Relaxed point defects in SrLaInS4 (Pmc21)

Each is one defect in a periodic cell, named by the atoms that it adds and removes. Nearby atoms may have rearranged, and its site needn't be the most stable one. Unless it was free, the lattice is the bulk crystal's, which may come from another functional.

In in place of one S atom (In13La12S47Sr12, charge -3), relaxed in r2SCAN+rVV10:
84
Lattice="0 0 11.5206 12.1044 0 0 0 14.5412 0" pbc="T T T"
S 4.045 13.931 0.13
S 12.092 13.929 0.131
S 8.072 13.912 0.159
In 4.069 9.333 0.634
In 12.073 9.335 0.638
In 8.073 9.327 0.658
S 8.072 5.001 0.807
S 0.015 5.059 0.817
S 4.025 5.058 0.814
La 4.052 2.23 1.337
La 8.075 2.196 1.347
La 12.085 2.23 1.338
S 6.052 11.041 1.545
S 10.09 11.042 1.551
S 2.02 11.079 1.578
La 6.063 5.881 2.701
La 10.083 5.883 2.701
La 2.02 5.981 2.7
S 2.019 0.825 2.841
S 6.069 0.802 2.835
S 10.074 0.8 2.841
S 4.057 8.087 2.874
S 8.074 8.058 2.904
S 12.089 8.087 2.875
Sr 8.069 13.141 3.047
Sr 4.05 13.161 3.041
Sr 12.091 13.162 3.044
S 4.403 3.796 3.82
S 11.737 3.796 3.82
S 8.068 3.842 4.037
Sr 2.021 9.495 4.44
Sr 6.062 9.359 4.532
Sr 10.085 9.365 4.531
S 6.062 12.179 4.998
S 10.079 12.185 4.998
S 2.018 12.299 5.035
In 6.047 2.075 5.139
In 10.099 2.072 5.142
In 2.023 1.841 5.171
S 2.022 6.78 5.388
S 6.063 6.567 5.617
S 10.078 6.571 5.615
S 8.069 0.605 5.836
S 4.181 0.514 5.946
S 11.969 0.514 5.946
In 8.071 5.109 6.446
In 0.041 5.242 6.382
In 3.996 5.233 6.391
S -0.001 9.587 6.642
S 4.041 9.586 6.641
S 8.073 9.575 6.666
La 4.046 12.391 7.019
La 8.073 12.402 6.978
La 12.092 12.392 7.019
In 2.012 3.513 7.317
S 6.232 3.415 7.404
S 9.904 3.414 7.4
La 2.02 8.692 8.539
La 6.051 8.67 8.548
La 10.092 8.675 8.55
S 2.019 13.608 8.643
S 6.075 13.612 8.637
S 10.066 13.614 8.636
S 8.075 6.553 8.659
S 0.002 6.705 8.747
S 4.035 6.7 8.745
Sr 8.07 1.397 8.786
Sr 4.06 1.302 8.916
Sr 12.081 1.294 8.922
S 4.05 10.701 9.886
S 8.082 10.674 9.885
S 12.101 10.701 9.891
Sr 6.033 5.089 10.153
Sr 10.113 5.09 10.156
Sr 2.017 5.152 10.246
S 6.068 2.279 10.84
S 10.075 2.281 10.837
S 2.018 2.301 10.882
In 6.063 12.524 10.944
In 10.074 12.518 10.942
In 2.017 12.533 10.961
S 6.084 7.898 11.38
S 10.062 7.897 11.388
S 2.02 7.956 11.418

In in place of one S atom (In13La12S47Sr12, charge +2, atomic moments summing to 0.6 μB), loosely relaxed in r2SCAN+rVV10:
84
Lattice="0 0 11.5206 12.1044 0 0 0 14.5412 0" pbc="T T T"
S 4.033 13.927 0.116
S 12.097 13.942 0.116
S 8.065 13.946 0.184
In 8.054 9.285 0.638
In 4.036 9.34 0.674
In 12.059 9.347 0.66
S 3.992 5.012 0.843
S 12.067 5.022 0.802
S 8.053 5.005 0.865
La 4.042 2.197 1.325
La 12.102 2.229 1.326
La 8.069 2.202 1.383
S 2.003 11.042 1.559
S 6.022 11.031 1.557
S 10.091 11.043 1.552
La 1.957 6.048 2.566
La 6.025 5.966 2.674
La 10.056 5.975 2.66
S 2.012 0.747 2.803
S 6.039 0.814 2.87
S 10.14 0.865 2.883
S 4.006 8.076 2.936
S 8.042 8.094 2.893
S 12.075 8.106 2.921
Sr 4.07 13.041 2.95
Sr 12.072 13.054 2.948
Sr 8.07 13.154 3.053
S 4.363 3.779 3.902
S 12.015 3.971 3.978
S 8.161 3.862 4.099
Sr 6.041 9.443 4.525
Sr 1.999 9.487 4.504
Sr 10.046 9.513 4.47
S 6.026 12.259 5.03
S 10.109 12.3 5.03
In 6.114 2.09 5.105
In 10.06 2.144 5.099
S 2.019 12.396 5.061
In 2.016 0.928 5.264
S 1.939 6.397 5.508
S 9.873 6.8 5.524
In 2.304 3.732 5.57
S 6.139 6.662 5.574
S 8.097 0.724 5.971
S 11.904 0.598 6.141
S 4.246 0.588 6.158
In 11.776 5.532 6.31
In 8.095 5.198 6.455
S 0.009 9.509 6.635
In 4.422 5.315 6.697
S 3.984 9.496 6.657
S 8.054 9.616 6.692
La 8.066 12.42 6.964
La 4.065 12.295 7.083
La 12.067 12.306 7.077
S 10.243 3.638 7.262
S 6.266 3.522 7.391
S 0.008 6.541 8.625
La 1.994 8.731 8.61
La 6.06 8.711 8.59
La 10.062 8.682 8.554
S 2.012 13.591 8.613
S 8.054 6.569 8.673
S 6.089 13.556 8.669
S 10.043 13.567 8.662
S 4.027 6.617 8.788
Sr 8.056 1.304 8.936
Sr 12.029 1.177 9.046
Sr 4.098 1.16 9.062
S 8.065 10.647 9.944
S 0 10.667 9.877
S 4.009 10.66 9.887
Sr 6.062 5.092 10.244
Sr 10.065 5.095 10.186
Sr 1.991 5.17 10.256
S 2.007 2.35 10.711
S 6.068 2.284 10.884
S 10.057 2.296 10.863
In 2.008 12.513 10.945
In 6.086 12.507 10.983
In 10.044 12.528 10.977
S 1.991 7.907 11.447
S 6.019 7.875 11.422
S 10.089 7.876 11.397

In in place of one S atom (In13La12S47Sr12, charge +4, atomic moments summing to 0.6 μB), relaxed in r2SCAN+rVV10:
84
Lattice="0 0 11.5206 12.1044 0 0 0 14.5412 0" pbc="T T T"
S 0.01 13.934 0.119
S 4.032 13.934 0.12
S 8.071 13.95 0.212
In 8.072 9.293 0.629
In 4.054 9.34 0.689
In 12.087 9.341 0.689
S 4.043 5.022 0.812
S 12.096 5.022 0.809
S 8.071 5.015 0.851
La 4.046 2.213 1.314
La 12.101 2.212 1.313
La 8.069 2.216 1.391
S 2.016 11.035 1.579
S 6.031 11.03 1.567
S 10.109 11.031 1.567
La 2.016 6.044 2.526
La 6.068 6.038 2.605
La 10.075 6.036 2.607
S 2.022 0.8 2.855
S 6.016 0.856 2.897
S 10.129 0.858 2.895
S 8.071 8.133 2.886
Sr 4.092 13.027 2.902
Sr 12.049 13.028 2.903
S 0.022 8.078 2.963
S 4.014 8.077 2.963
Sr 8.071 13.162 3.071
S 4.201 3.915 3.926
S 11.952 3.915 3.92
S 8.075 3.851 4.116
Sr 2.019 9.51 4.494
Sr 6.062 9.534 4.484
Sr 10.079 9.533 4.484
In 6.138 2.092 5.105
In 10.002 2.093 5.104
In 2.023 3.426 5.079
S 6.001 12.338 5.058
S 10.136 12.336 5.057
S 2.018 12.393 5.056
In 2.017 0.425 5.294
S 6.227 6.775 5.479
S 9.924 6.776 5.482
S 2.022 6.027 5.619
S 8.07 0.742 6.047
S 4.207 0.698 6.231
S 11.929 0.691 6.227
In 8.076 5.231 6.427
In 4.422 5.521 6.473
In 11.73 5.524 6.476
S 0.048 9.503 6.647
S 3.989 9.505 6.647
S 8.071 9.625 6.689
La 8.069 12.421 6.981
La 4.093 12.297 7.138
La 12.047 12.294 7.136
S 5.994 3.624 7.251
S 10.162 3.623 7.251
S 8.07 6.567 8.646
La 6.072 8.716 8.582
La 10.069 8.716 8.583
S 2.017 13.589 8.604
S 0.013 6.582 8.697
S 4.022 6.58 8.693
La 2.019 8.782 8.651
S 6.101 13.559 8.691
S 10.04 13.558 8.691
Sr 8.07 1.266 9
Sr 4.098 1.151 9.115
Sr 12.043 1.152 9.112
S 8.071 10.648 9.947
S 0.016 10.681 9.899
S 4.026 10.68 9.898
Sr 6.069 5.096 10.203
Sr 10.07 5.095 10.201
Sr 2.018 5.175 10.265
S 2.02 2.359 10.737
S 6.081 2.299 10.883
S 10.061 2.298 10.884
In 2.022 12.494 10.945
In 6.097 12.518 11.002
In 10.049 12.523 11.004
S 6.028 7.875 11.419
S 10.116 7.874 11.419
S 2.02 7.909 11.457

In in place of one S atom (In13La12S47Sr12, charge -2, atomic moments summing to 0.5 μB), loosely relaxed in r2SCAN+rVV10:
84
Lattice="0 0 11.5206 12.1044 0 0 0 14.5412 0" pbc="T T T"
S 4.041 13.94 0.12
S 12.098 13.938 0.12
S 8.073 13.912 0.154
In 4.059 9.337 0.652
In 8.073 9.323 0.667
In 12.083 9.339 0.655
S 0.022 5.048 0.82
S 4.017 5.049 0.818
S 8.072 4.992 0.817
La 4.048 2.231 1.317
La 8.073 2.187 1.343
La 12.09 2.23 1.316
S 6.048 11.041 1.555
S 10.094 11.041 1.559
S 2.019 11.071 1.57
La 2.019 5.942 2.725
La 6.062 5.889 2.698
La 10.083 5.893 2.695
S 2.019 0.81 2.803
S 6.053 0.813 2.826
S 10.089 0.812 2.83
S 4.043 8.066 2.891
S 8.072 8.058 2.914
S 12.101 8.067 2.892
Sr 4.051 13.14 3.027
Sr 12.09 13.141 3.03
Sr 8.07 13.151 3.046
S 4.373 3.811 3.854
S 11.768 3.813 3.855
S 8.069 3.848 4.045
Sr 2.021 9.444 4.489
Sr 6.056 9.376 4.527
Sr 10.089 9.381 4.525
S 6.06 12.194 5
S 10.08 12.199 5.002
S 2.018 12.275 5.026
In 2.021 1.786 5.127
In 6.044 2.069 5.123
In 10.101 2.067 5.126
S 2.019 6.677 5.455
S 6.085 6.585 5.617
S 10.058 6.59 5.614
S 8.07 0.621 5.836
S 4.17 0.518 5.95
S 11.976 0.516 5.948
In 4.107 5.259 6.443
In 12.035 5.268 6.437
In 8.073 5.114 6.451
S -0.001 9.567 6.654
S 4.041 9.566 6.655
S 8.072 9.58 6.669
La 4.047 12.375 7.016
La 8.071 12.401 6.977
La 12.094 12.376 7.017
In 2.017 3.6 7.148
S 6.219 3.441 7.388
S 9.923 3.438 7.385
La 2.02 8.707 8.563
La 6.062 8.689 8.566
La 10.081 8.691 8.564
S 2.02 13.617 8.63
S 6.077 13.606 8.639
S 10.064 13.609 8.637
S 8.074 6.556 8.665
S 4.05 6.694 8.743
S 12.092 6.696 8.745
Sr 8.069 1.398 8.785
Sr 4.088 1.284 8.901
Sr 12.055 1.281 8.904
S 0.004 10.694 9.891
S 4.041 10.696 9.888
S 8.083 10.678 9.902
Sr 6.041 5.098 10.174
Sr 10.104 5.098 10.175
Sr 2.017 5.182 10.233
S 2.018 2.33 10.775
S 6.069 2.282 10.835
S 10.073 2.282 10.83
In 10.078 12.519 10.948
In 2.017 12.53 10.952
In 6.062 12.524 10.951
S 2.021 7.946 11.425
S 6.075 7.9 11.398
S 10.071 7.899 11.403

In in place of one Sr atom (In13La12S48Sr11, charge +1), relaxed in r2SCAN+rVV10:
84
Lattice="0 0 11.5206 12.1044 0 0 0 14.5412 0" pbc="T T T"
S 8.068 13.911 0.134
S 0.053 13.972 0.131
S 3.975 13.974 0.129
In 8.071 9.34 0.626
In 4.074 9.358 0.665
In 12.066 9.361 0.665
S 0.073 5.057 0.84
S 3.964 5.056 0.842
S 8.068 4.989 0.885
La 4.032 2.224 1.254
La 8.074 2.172 1.266
La 12.097 2.225 1.253
S 2.019 10.999 1.514
S 6.043 11.058 1.517
S 10.094 11.056 1.519
La 10.09 5.926 2.745
S 2.016 0.879 2.78
S 6.039 0.896 2.826
S 10.1 0.89 2.828
La 2.017 5.907 2.792
La 6.052 5.924 2.753
S 4.036 8.054 2.905
S 8.07 8.055 2.905
S 12.101 8.056 2.903
Sr 4.044 13.157 3.045
Sr 12.096 13.156 3.047
Sr 8.068 13.164 3.063
S 4.105 3.878 3.993
S 12.029 3.882 3.989
S 8.067 3.884 4.1
Sr 2.016 9.414 4.511
Sr 6.052 9.403 4.527
Sr 10.088 9.405 4.528
S 2.017 12.241 5.029
S 6.054 12.225 5.045
S 10.086 12.228 5.042
In 2.017 1.895 5.097
In 6.066 2.013 5.135
In 10.08 2.014 5.133
S 2.018 6.612 5.613
S 6.013 6.618 5.675
S 10.129 6.615 5.67
S 4.061 0.578 5.848
S 12.078 0.574 5.849
S 8.074 0.61 5.875
In 0.032 5.136 6.386
In 4.006 5.138 6.386
In 8.07 5.201 6.397
S 0.003 9.509 6.688
S 4.029 9.511 6.687
S 8.069 9.509 6.681
La 0.002 12.354 7.048
La 4.03 12.356 7.047
S 2.02 3.422 7.092
La 8.075 12.343 7.058
S 6.038 3.478 7.288
S 10.105 3.479 7.285
La 2.017 8.611 8.538
La 6.049 8.597 8.547
La 10.087 8.597 8.547
S 2.017 13.693 8.617
S 6.043 13.663 8.62
S 10.099 13.667 8.623
Sr 0.011 1.455 8.741
Sr 4.025 1.453 8.742
S 8.069 6.461 8.672
Sr 8.067 1.38 8.793
S 0.177 6.316 8.754
S 3.857 6.317 8.751
S 8.075 10.617 9.831
S 0.009 10.665 9.871
S 4.031 10.668 9.872
Sr 6.027 5.081 10.245
Sr 10.11 5.08 10.245
In 2.019 5.389 10.498
S 2.017 2.787 10.596
S 6.042 2.273 10.792
S 10.096 2.271 10.785
In 2.014 12.503 10.902
In 6.011 12.576 10.929
In 10.12 12.572 10.928
S 2.019 7.884 11.387
S 6.05 7.884 11.389
S 10.094 7.882 11.391

In in place of one La atom (In13La11S48Sr12, charge -2), relaxed in r2SCAN+rVV10:
84
Lattice="0 0 11.5206 12.1044 0 0 0 14.5412 0" pbc="T T T"
S 2.015 7.84 0.071
S 8.069 13.859 0.116
S 4.038 13.96 0.169
S 12.098 13.962 0.167
In 8.068 9.344 0.649
In 4.035 9.335 0.669
In 12.1 9.338 0.671
S 4.049 5 0.841
S 12.09 4.999 0.843
S 8.069 4.967 0.863
La 8.07 2.147 1.263
La 0 2.188 1.273
La 4.03 2.19 1.273
S 2.013 11.074 1.539
S 6.082 11.028 1.629
S 10.051 11.029 1.633
La 2.017 5.985 2.648
La 6.052 5.919 2.72
La 10.09 5.918 2.722
S 2.016 0.869 2.848
S 6.048 0.857 2.831
S 10.091 0.854 2.83
S 8.069 8.023 2.89
S 4.048 8.077 2.944
S 12.088 8.076 2.947
Sr 8.068 13.134 3.041
Sr 4.035 13.133 3.057
Sr 12.103 13.131 3.054
S 8.065 3.832 4.048
S 4.065 3.82 4.055
S 12.058 3.821 4.057
Sr 6.089 9.468 4.48
Sr 10.049 9.471 4.48
Sr 2.017 9.335 4.706
S 2.017 12.21 5.045
In 2.021 2.008 5.142
In 6.046 2.007 5.128
In 10.098 2.009 5.126
S 6.068 12.301 5.051
S 10.072 12.305 5.05
S 2.016 6.512 5.499
S 6.073 6.602 5.549
S 10.062 6.605 5.554
S 0.007 0.605 5.885
S 4.031 0.602 5.884
S 8.073 0.623 5.863
In 4.049 5.207 6.381
In 8.067 5.195 6.378
In 12.085 5.207 6.379
S 4.181 9.59 6.626
S 11.959 9.59 6.627
S 8.068 9.545 6.672
La 4.038 12.331 7.06
La 12.099 12.332 7.06
La 8.073 12.364 7.061
S 2.019 3.466 7.273
S 6.066 3.477 7.273
S 10.066 3.478 7.275
La 6 8.635 8.524
La 10.135 8.637 8.522
S 4.089 6.439 8.603
S 12.044 6.438 8.602
S 8.069 6.505 8.627
S 2.017 13.658 8.642
S 6.054 13.692 8.6
S 10.086 13.696 8.603
In 2.015 8.71 8.686
Sr 0.003 1.395 8.789
Sr 4.031 1.393 8.787
Sr 8.068 1.392 8.766
S 8.07 10.652 9.867
S 4.209 10.805 9.974
S 11.928 10.803 9.973
Sr 6.065 5.107 10.218
Sr 10.071 5.106 10.22
Sr 2.015 5.203 10.176
S 2.017 2.345 10.77
S 6.056 2.282 10.776
S 10.08 2.28 10.776
In 6.017 12.48 10.92
In 10.12 12.478 10.918
In 2.016 12.564 10.956
S 6.048 7.891 11.401
S 10.091 7.891 11.403

In in place of one La atom (In13La11S48Sr12, charge -1, atomic moments summing to 0.7 μB), loosely relaxed in r2SCAN+rVV10:
84
Lattice="0 0 11.5206 12.1044 0 0 0 14.5412 0" pbc="T T T"
S 8.069 13.863 0.142
S 4.044 13.975 0.193
S 12.093 13.976 0.192
In -0.001 9.368 0.611
In 4.031 9.367 0.61
In 8.068 9.365 0.666
S 0.014 5.012 0.851
S 4.019 5.011 0.85
S 8.068 4.982 0.86
La 4.033 2.19 1.293
La 8.071 2.156 1.279
La 12.1 2.191 1.291
S 2.015 11.07 1.509
S 6.064 11.027 1.625
S 10.067 11.028 1.627
La 2.016 5.908 2.731
La 6.044 5.934 2.707
La 10.092 5.932 2.707
S 6.052 0.857 2.849
S 10.087 0.854 2.85
S 2.016 0.875 2.864
S 8.068 8.044 2.906
S 0.035 8.066 2.871
S 3.992 8.067 2.87
Sr -0.001 13.142 3.082
Sr 4.037 13.143 3.083
Sr 8.069 13.122 3.071
S 4.043 3.835 4.048
S 12.065 3.84 4.045
S 8.057 3.841 4.053
Sr 6.039 9.431 4.501
Sr 10.096 9.435 4.501
Sr 2.015 9.373 4.618
In 6.067 2.006 5.14
In 10.091 2.006 5.138
S 2.018 12.221 5.067
S 6.05 12.255 5.083
S 10.093 12.259 5.078
In 2.028 1.962 5.17
S 6.052 6.606 5.548
S 10.079 6.609 5.548
S 2.012 6.554 5.553
S 4.053 0.601 5.903
S 8.077 0.618 5.884
S 12.101 0.603 5.905
In 4.05 5.172 6.361
In 8.067 5.215 6.367
In 12.078 5.174 6.36
S 4.066 9.528 6.694
S 8.068 9.538 6.674
S 12.072 9.528 6.695
La 0 12.323 7.098
La 4.03 12.323 7.101
La 8.078 12.364 7.079
S 2.017 3.475 7.266
S 6.057 3.496 7.278
S 10.078 3.496 7.277
In 2.017 8.32 8.403
S 4.047 6.449 8.59
S 12.087 6.45 8.591
S 8.069 6.509 8.627
La 6.021 8.671 8.564
La 10.116 8.672 8.562
S 6.064 13.708 8.609
S 10.08 13.714 8.613
S 2.016 13.673 8.653
Sr 4.038 1.393 8.807
Sr 8.068 1.402 8.786
Sr 12.102 1.396 8.809
S 8.071 10.64 9.866
S 4.25 10.844 9.935
S 11.889 10.842 9.936
Sr 6.056 5.119 10.224
Sr 10.081 5.118 10.226
Sr 2.015 5.154 10.214
S 2.017 2.323 10.792
S 6.054 2.298 10.796
S 10.082 2.297 10.793
In 6.013 12.509 10.931
In 10.125 12.507 10.929
In 2.016 12.616 10.972
S 2.016 8.01 11.222
S 6.05 7.892 11.407
S 10.09 7.892 11.408
